Relaxed structures: I41/amd SrCu2O2(100) on C2/c SnNb2O6(100)

1 cell of SrCu2O2(100) on 2 of SnNb2O6(100), with [010] along [001]; the film is strained by +2.4% and −0.8% in the plane and +0.1% along its normal. The learned potential PET-MAD placed the film on the substrate, for up to three pairs of terminations. DFT then relaxed up to 6 Å on each side of the interface, with the rest of the substrate held and the rest of the film rigid, and the same atoms of each slab alone.

The strained slab of I41/amd SrCu2O2(100) alone (28 Cu, 28 O and 14 Sr atoms), relaxed in r2SCAN+rVV10:
70
Lattice="0 5.5504 0 -9.7528 0 0 0 0 30.72" pbc="T T F"
Cu -4.498 1.546 6.703
O -2.673 1.515 7.118
Cu -6.386 0.157 7.204
Cu -6.388 2.921 7.206
Sr -0.203 1.616 7.28
O -0.403 4.189 7.266
Sr -2.743 4.336 7.271
O -7.549 1.538 7.374
O -5.227 4.313 7.368
Cu -8.878 4.318 8.533
Cu -3.507 1.544 8.842
Cu -1.442 0.172 9.916
O -0.232 1.558 9.949
Cu -1.452 2.944 9.912
O -2.662 4.339 9.915
O -7.581 4.39 9.853
Sr -7.509 1.543 9.954
O -5.037 1.54 9.951
Sr -5.13 4.334 9.964
Cu -8.76 4.326 11.252
Cu -3.887 1.578 11.354
Sr -0.181 1.573 12.649
O -5.071 4.338 12.65
Cu -6.27 0.176 12.651
O -7.482 1.557 12.651
O -2.613 1.652 12.65
Cu -6.281 2.951 12.651
O -0.188 4.245 12.652
Sr -2.615 4.33 12.65
Cu -3.839 1.564 14.007
Cu -8.713 4.338 14.005
Cu -1.404 0.176 15.363
O -5.064 1.47 15.364
Sr -7.492 1.555 15.362
O -0.194 1.563 15.362
Cu -1.394 2.951 15.363
Sr -5.058 4.348 15.361
O -2.606 4.332 15.363
O -7.489 4.427 15.362
Cu -3.837 1.563 16.717
Cu -8.715 4.339 16.719
Cu -6.27 0.176 18.075
O -7.482 1.557 18.075
Sr -0.181 1.573 18.073
O -2.613 1.652 18.074
Cu -6.281 2.951 18.075
O -0.188 4.245 18.076
O -5.071 4.338 18.074
Sr -2.615 4.33 18.074
Cu -3.879 1.577 19.377
Cu -8.752 4.326 19.467
Cu -1.441 0.167 20.807
Sr -7.514 1.544 20.805
O -5.034 1.526 20.768
O -0.229 1.554 20.772
Cu -1.446 2.943 20.809
Sr -5.129 4.335 20.779
O -2.663 4.334 20.797
O -7.585 4.385 20.87
Cu -3.534 1.547 21.908
Cu -8.876 4.325 22.198
O -7.553 1.538 23.341
O -5.211 4.313 23.338
Cu -6.391 0.143 23.519
Sr -0.2 1.599 23.487
Cu -6.391 2.933 23.518
O -0.39 4.226 23.473
Sr -2.737 4.324 23.472
O -2.681 1.532 23.606
Cu -4.509 1.537 24.08
